Relaxed crystal structures

SrZn2AsP (P21/m), relaxed in r2SCAN:
{"group": "P2_1/m", "cell": {"a": 7.182, "b": 4.146, "c": 7.188, "beta": 90.07}, "sites": [["Sr", "2e", 0.2455, 0.25, 0.4975], ["Zn", "2e", 0.591, 0.25, 0.8686], ["Zn", "2e", 0.923, 0.25, 0.1265], ["As", "2e", 0.584, 0.25, 0.2286], ["P", "2e", 0.9182, 0.25, 0.7768]]}

SrZn2AsP (Pnma), relaxed in r2SCAN:
{"group": "Pnma", "cell": {"a": 9.705, "b": 4.068, "c": 10.589}, "sites": [["Sr", "4c", 0.2497, 0.25, 0.3186], ["Zn", "4c", 0.0545, 0.25, 0.6041], ["Zn", "4c", 0.0968, 0.25, 0.048], ["As", "4c", 0.4789, 0.25, 0.6696], ["P", "4c", 0.3415, 0.25, 0.0324]]}

SrZn2AsP (I4mm), relaxed in r2SCAN:
{"group": "I4mm", "cell": {"a": 3.975, "c": 13.197}, "sites": [["Sr", "2a", 0, 0, 0], ["Zn", "4b", 0, 0.5, 0.2437], ["As", "2a", 0, 0, 0.3639], ["P", "2a", 0, 0, 0.6328]]}

SrZn2AsP (P3m1), relaxed in r2SCAN:
{"group": "P3m1", "cell": {"a": 4.147, "c": 7.187}, "sites": [["Sr", "1a", 0, 0, 0], ["As", "1b", "1/3", "2/3", 0.2769], ["P", "1c", "2/3", "1/3", 0.7291], ["Zn", "1c", "2/3", "1/3", 0.3815], ["Zn", "1b", "1/3", "2/3", 0.6384]]}

SrZn2AsP (P21/c), relaxed in r2SCAN:
{"group": "P2_1/c", "cell": {"a": 7.19, "b": 8.296, "c": 7.177, "beta": 89.91}, "sites": [["Sr", "4e", -0.0014, 0.6249, 0.7469], ["Zn", "4e", 0.3753, 0.6191, 0.4202], ["Zn", "4e", 0.3664, 0.1314, 0.4117], ["As", "4e", 0.2736, 0.6239, 0.0824], ["P", "4e", 0.2749, 0.1259, 0.0829]]}

SrZn2AsP (P2/m), relaxed in r2SCAN:
{"group": "P2/m", "cell": {"a": 7.186, "b": 4.144, "c": 7.189, "beta": 90.12}, "sites": [["Sr", "1a", 0, 0, 0], ["Sr", "1e", 0.5, 0.5, 0], ["As", "2m", 0.3336, 0, 0.2738], ["P", "2n", 0.8346, 0.5, 0.2746], ["Zn", "2m", 0.6746, 0, 0.3668], ["Zn", "2n", 0.1604, 0.5, 0.3749]]}

BaZn2AsP (Pnma), relaxed in r2SCAN:
{"group": "Pnma", "cell": {"a": 9.839, "b": 4.179, "c": 10.761}, "sites": [["Ba", "4c", 0.2465, 0.25, 0.3263], ["Zn", "4c", 0.0488, 0.25, 0.6104], ["Zn", "4c", 0.1042, 0.25, 0.0496], ["As", "4c", 0.4782, 0.25, 0.661], ["P", "4c", 0.351, 0.25, 0.0401]]}

BaZn2AsP (P21/c), relaxed in r2SCAN:
{"group": "P2_1/c", "cell": {"a": 7.522, "b": 8.421, "c": 7.283, "beta": 89.9}, "sites": [["Ba", "4e", -0.0013, 0.6249, 0.7472], ["Zn", "4e", 0.3795, 0.6188, 0.4201], ["Zn", "4e", 0.3714, 0.1317, 0.4115], ["As", "4e", 0.2857, 0.6237, 0.0822], ["P", "4e", 0.2872, 0.1261, 0.0829]]}

SrZn2AsP (Pnma), relaxed in r2SCAN:
{"group": "Pnma", "cell": {"a": 9.838, "b": 4.074, "c": 10.495}, "sites": [["Sr", "4c", 0.251, 0.25, 0.3216], ["Zn", "4c", 0.0501, 0.25, 0.6189], ["Zn", "4c", 0.0893, 0.25, 0.0535], ["P", "4c", 0.483, 0.25, 0.6631], ["As", "4c", 0.3414, 0.25, 0.0346]]}
